Relaxed structures from a DFT study of the Co adatom on Si-terminated fluorite CoSi2(111)

They can include metastable forms and reference structures, such as a clean host or a free molecule. Learned potentials proposed many of the starting structures, and made any amorphous part.

The clean face (3 Co and 6 Si atoms), relaxed in r2SCAN with the first 3 atoms held:
9
Lattice="3.7587 0 0 1.8793 3.2551 0 0 0 23" pbc="T T F"
Si 0 0 6.5
Co 3.759 2.17 7.267
Si 1.879 1.085 8.034
Si 3.759 2.17 9.545
Co 1.879 1.085 10.347
Si 0 0 11.137
Si 1.879 1.085 12.646
Co 0 0 13.433
Si 3.759 2.17 14.085

A slab (27 Co and 54 Si atoms), relaxed in r2SCAN with the first 27 atoms held:
81
Lattice="5.638 -9.7653 0 5.638 9.7653 0 0 0 23" pbc="T T F"
Si 3.759 -6.51 6.5
Si 1.879 -3.255 6.5
Si 5.638 -3.255 6.5
Si 0 0 6.5
Si 3.759 0 6.5
Si 7.517 0 6.5
Si 1.879 3.255 6.5
Si 5.638 3.255 6.5
Si 3.759 6.51 6.5
Co 5.638 -7.595 7.267
Co 3.759 -4.34 7.267
Co 7.517 -4.34 7.267
Co 1.879 -1.085 7.267
Co 5.638 -1.085 7.267
Co 9.397 -1.085 7.267
Co 3.759 2.17 7.267
Co 7.517 2.17 7.267
Co 5.638 5.425 7.267
Si 5.638 -5.425 8.034
Si 3.759 -2.17 8.034
Si 7.517 -2.17 8.034
Si 1.879 1.085 8.034
Si 5.638 1.085 8.034
Si 9.397 1.085 8.034
Si 3.759 4.34 8.034
Si 7.517 4.34 8.034
Si 5.638 7.595 8.034
Si 5.638 -7.595 9.54
Si 3.759 -4.34 9.54
Si 7.517 -4.34 9.54
Si 1.879 -1.085 9.54
Si 5.638 -1.085 9.54
Si 9.397 -1.085 9.54
Si 3.759 2.17 9.54
Si 7.517 2.17 9.54
Si 5.638 5.425 9.54
Co 5.638 -5.425 10.351
Co 3.759 -2.17 10.351
Co 7.517 -2.17 10.351
Co 1.879 1.085 10.351
Co 5.638 1.085 10.351
Co 9.397 1.085 10.351
Co 3.759 4.34 10.351
Co 7.517 4.34 10.351
Co 5.638 7.595 10.351
Si 3.759 -6.51 11.154
Si 1.879 -3.255 11.154
Si 5.638 -3.255 11.154
Si 0 0 11.154
Si 3.759 0 11.154
Si 7.517 0 11.154
Si 1.879 3.255 11.154
Si 5.638 3.255 11.154
Si 3.759 6.51 11.154
Si 5.638 -5.425 12.65
Si 3.759 -2.17 12.65
Si 7.517 -2.17 12.65
Si 1.879 1.085 12.65
Si 5.638 1.085 12.65
Si 9.397 1.085 12.65
Si 3.759 4.34 12.65
Si 7.517 4.34 12.65
Si 5.638 7.595 12.65
Co 3.759 -6.51 13.448
Co 1.879 -3.255 13.448
Co 5.638 -3.255 13.448
Co 0 0 13.448
Co 3.759 0 13.448
Co 7.517 0 13.448
Co 1.879 3.255 13.448
Co 5.638 3.255 13.448
Co 3.759 6.51 13.448
Si 5.638 -7.595 14.11
Si 3.759 -4.34 14.11
Si 7.517 -4.34 14.11
Si 1.879 -1.085 14.11
Si 5.638 -1.085 14.11
Si 9.397 -1.085 14.11
Si 3.759 2.17 14.11
Si 7.517 2.17 14.11
Si 5.638 5.425 14.11

A slab (28 Co and 54 Si atoms, net moment 2.3 μB), relaxed in r2SCAN with the first 27 atoms held:
82
Lattice="5.638 -9.7653 0 5.638 9.7653 0 0 0 23" pbc="T T F"
Si 3.759 -6.51 6.5
Si 1.879 -3.255 6.5
Si 5.638 -3.255 6.5
Si 0 0 6.5
Si 3.759 0 6.5
Si 7.517 0 6.5
Si 1.879 3.255 6.5
Si 5.638 3.255 6.5
Si 3.759 6.51 6.5
Co 5.638 -7.595 7.267
Co 3.759 -4.34 7.267
Co 7.517 -4.34 7.267
Co 1.879 -1.085 7.267
Co 5.638 -1.085 7.267
Co 9.397 -1.085 7.267
Co 3.759 2.17 7.267
Co 7.517 2.17 7.267
Co 5.638 5.425 7.267
Si 5.638 -5.425 8.034
Si 3.759 -2.17 8.034
Si 7.517 -2.17 8.034
Si 1.879 1.085 8.034
Si 5.638 1.085 8.034
Si 9.397 1.085 8.034
Si 3.759 4.34 8.034
Si 7.517 4.34 8.034
Si 5.638 7.595 8.034
Si 5.636 -7.594 9.527
Si 3.761 -4.339 9.543
Si 7.517 -4.345 9.543
Si 1.879 -1.087 9.528
Si 5.633 -1.083 9.543
Si 9.4 -1.083 9.543
Si 3.76 2.171 9.528
Si 7.517 2.167 9.543
Si 5.635 5.427 9.543
Co 7.517 -2.17 10.342
Co 1.879 1.085 10.321
Co 7.517 4.34 10.349
Co 5.637 -5.434 10.362
Co 3.75 -2.166 10.362
Co 5.63 1.09 10.362
Co 9.404 1.09 10.362
Co 3.759 4.331 10.362
Co 5.646 7.599 10.362
Si 5.635 -3.257 11.146
Si 7.517 0.002 11.146
Si 3.761 6.509 11.146
Si 7.517 -6.499 11.173
Si 3.768 -0.006 11.172
Si 11.266 -0.006 11.172
Si 5.644 3.259 11.174
Si 9.39 3.259 11.174
Si 7.517 6.502 11.174
Si 1.879 1.085 12.506
Si 7.517 -2.17 12.641
Si 5.657 -5.443 12.666
Si 3.752 -2.145 12.666
Si 5.612 1.077 12.666
Si 9.421 1.077 12.666
Si 3.739 4.322 12.666
Si 7.517 4.34 12.651
Si 5.643 7.621 12.666
Co 5.633 -3.258 13.429
Co 7.517 0.005 13.429
Co 3.763 6.507 13.429
Co 0.042 0.025 13.512
Co 3.715 0.024 13.512
Co 1.878 3.206 13.512
Co 5.641 3.257 13.475
Co 9.392 3.257 13.475
Co 7.517 6.506 13.475
Si 3.761 -4.338 14.1
Si 7.517 -4.343 14.083
Si 5.635 -1.084 14.083
Si 9.399 -1.084 14.083
Si 7.517 2.166 14.1
Si 5.635 5.426 14.1
Si 5.54 -7.539 14.28
Si 1.879 -1.198 14.279
Si 3.856 2.226 14.279
Co 1.878 1.085 14.768

A slab (28 Co and 54 Si atoms, net moment 3.7 μB), relaxed in r2SCAN with the first 27 atoms held:
82
Lattice="5.638 -9.7653 0 5.638 9.7653 0 0 0 23" pbc="T T F"
Si 3.759 -6.51 6.5
Si 1.879 -3.255 6.5
Si 5.638 -3.255 6.5
Si 0 0 6.5
Si 3.759 0 6.5
Si 7.517 0 6.5
Si 1.879 3.255 6.5
Si 5.638 3.255 6.5
Si 3.759 6.51 6.5
Co 5.638 -7.595 7.267
Co 3.759 -4.34 7.267
Co 7.517 -4.34 7.267
Co 1.879 -1.085 7.267
Co 5.638 -1.085 7.267
Co 9.397 -1.085 7.267
Co 3.759 2.17 7.267
Co 7.517 2.17 7.267
Co 5.638 5.425 7.267
Si 5.638 -5.425 8.034
Si 3.759 -2.17 8.034
Si 7.517 -2.17 8.034
Si 1.879 1.085 8.034
Si 5.638 1.085 8.034
Si 9.397 1.085 8.034
Si 3.759 4.34 8.034
Si 7.517 4.34 8.034
Si 5.638 7.595 8.034
Si 5.632 -7.592 9.523
Si 3.751 -4.336 9.543
Si 7.511 -4.337 9.523
Si 1.879 -1.081 9.534
Si 5.639 -1.086 9.542
Si 9.399 -1.087 9.54
Si 3.767 2.165 9.515
Si 7.519 2.17 9.542
Si 5.634 5.423 9.534
Co 5.635 -5.424 10.351
Co 3.753 -2.166 10.361
Co 7.518 -2.183 10.357
Co 1.884 1.107 10.355
Co 5.627 1.091 10.37
Co 9.408 1.091 10.357
Co 3.742 4.325 10.355
Co 7.511 4.343 10.361
Co 5.646 7.591 10.36
Si 7.491 -6.495 11.107
Si 7.519 -0.001 11.133
Si 1.883 -3.257 11.18
Si 5.622 -3.252 11.157
Si 9.408 -3.229 11.156
Si 3.78 -0.021 11.167
Si 11.259 -0.023 11.156
Si 5.667 3.247 11.167
Si 9.386 3.267 11.156
Si 1.878 1.014 12.53
Si 3.819 4.377 12.53
Si 5.668 -5.442 12.64
Si 3.769 -2.159 12.671
Si 7.538 -2.176 12.657
Si 5.633 1.088 12.673
Si 9.413 1.07 12.657
Si 7.512 4.326 12.671
Si 5.626 7.602 12.667
Co 7.516 0.001 13.403
Co 3.809 -6.496 13.46
Co 1.88 -3.256 13.488
Co 5.651 -3.306 13.46
Co 0.032 0.013 13.488
Co 3.734 0.03 13.511
Co 5.6 3.261 13.511
Co 3.763 6.475 13.488
Si 3.736 -4.327 14.094
Si 5.646 -1.108 14.065
Si 9.394 -1.084 14.063
Si 7.541 2.175 14.065
Si 1.88 -1.162 14.211
Si 5.705 5.463 14.211
Si 5.5 -7.616 14.287
Si 7.466 -4.211 14.287
Si 3.943 2.063 14.437
Co 1.862 1.155 14.733
Co 3.689 4.32 14.733

A slab (28 Co and 54 Si atoms, net moment 2.5 μB), relaxed in r2SCAN with the first 27 atoms held:
82
Lattice="5.638 -9.7653 0 5.638 9.7653 0 0 0 23" pbc="T T F"
Si 3.759 -6.51 6.5
Si 1.879 -3.255 6.5
Si 5.638 -3.255 6.5
Si 0 0 6.5
Si 3.759 0 6.5
Si 7.517 0 6.5
Si 1.879 3.255 6.5
Si 5.638 3.255 6.5
Si 3.759 6.51 6.5
Co 5.638 -7.595 7.267
Co 3.759 -4.34 7.267
Co 7.517 -4.34 7.267
Co 1.879 -1.085 7.267
Co 5.638 -1.085 7.267
Co 9.397 -1.085 7.267
Co 3.759 2.17 7.267
Co 7.517 2.17 7.267
Co 5.638 5.425 7.267
Si 5.638 -5.425 8.034
Si 3.759 -2.17 8.034
Si 7.517 -2.17 8.034
Si 1.879 1.085 8.034
Si 5.638 1.085 8.034
Si 9.397 1.085 8.034
Si 3.759 4.34 8.034
Si 7.517 4.34 8.034
Si 5.638 7.595 8.034
Si 5.638 -7.596 9.54
Si 3.77 -4.334 9.538
Si 7.507 -4.334 9.538
Si 1.878 -1.085 9.54
Si 5.638 -1.098 9.538
Si 9.398 -1.084 9.54
Si 3.756 2.168 9.539
Si 7.52 2.168 9.539
Si 5.638 5.428 9.539
Co 5.638 1.067 10.339
Co 3.743 4.349 10.339
Co 7.533 4.349 10.339
Co 5.638 -5.427 10.358
Co 3.757 -2.169 10.358
Co 7.519 -2.169 10.358
Co 1.88 1.086 10.358
Co 9.396 1.085 10.358
Co 5.638 7.594 10.358
Si 5.638 3.255 11.071
Si 3.761 -6.511 11.163
Si 1.879 -3.253 11.162
Si 5.638 -3.255 11.159
Si 0 0 11.161
Si 3.757 -0.001 11.163
Si 7.519 -0.001 11.163
Si 1.877 3.254 11.163
Si 3.759 6.512 11.162
Si 5.638 1.073 12.632
Si 3.749 4.346 12.633
Si 7.528 4.346 12.632
Si 5.638 -5.433 12.659
Si 3.752 -2.167 12.659
Si 7.524 -2.167 12.659
Si 1.878 1.084 12.657
Si 9.398 1.084 12.657
Si 5.638 7.597 12.657
Co 5.639 3.254 13.333
Co 5.638 -3.255 13.451
Co 0 0 13.456
Co 3.764 0.01 13.466
Co 7.513 0.01 13.466
Co 1.891 3.254 13.466
Co 9.385 3.254 13.466
Co 3.765 6.5 13.466
Co 7.511 6.5 13.466
Si 5.638 -7.59 14.109
Si 3.764 -4.338 14.107
Si 7.513 -4.337 14.106
Si 1.884 -1.088 14.109
Si 5.638 -1.091 14.107
Si 9.392 -1.088 14.109
Si 3.766 2.174 14.154
Si 7.511 2.174 14.155
Si 5.638 5.417 14.153
Co 5.634 3.258 15.54
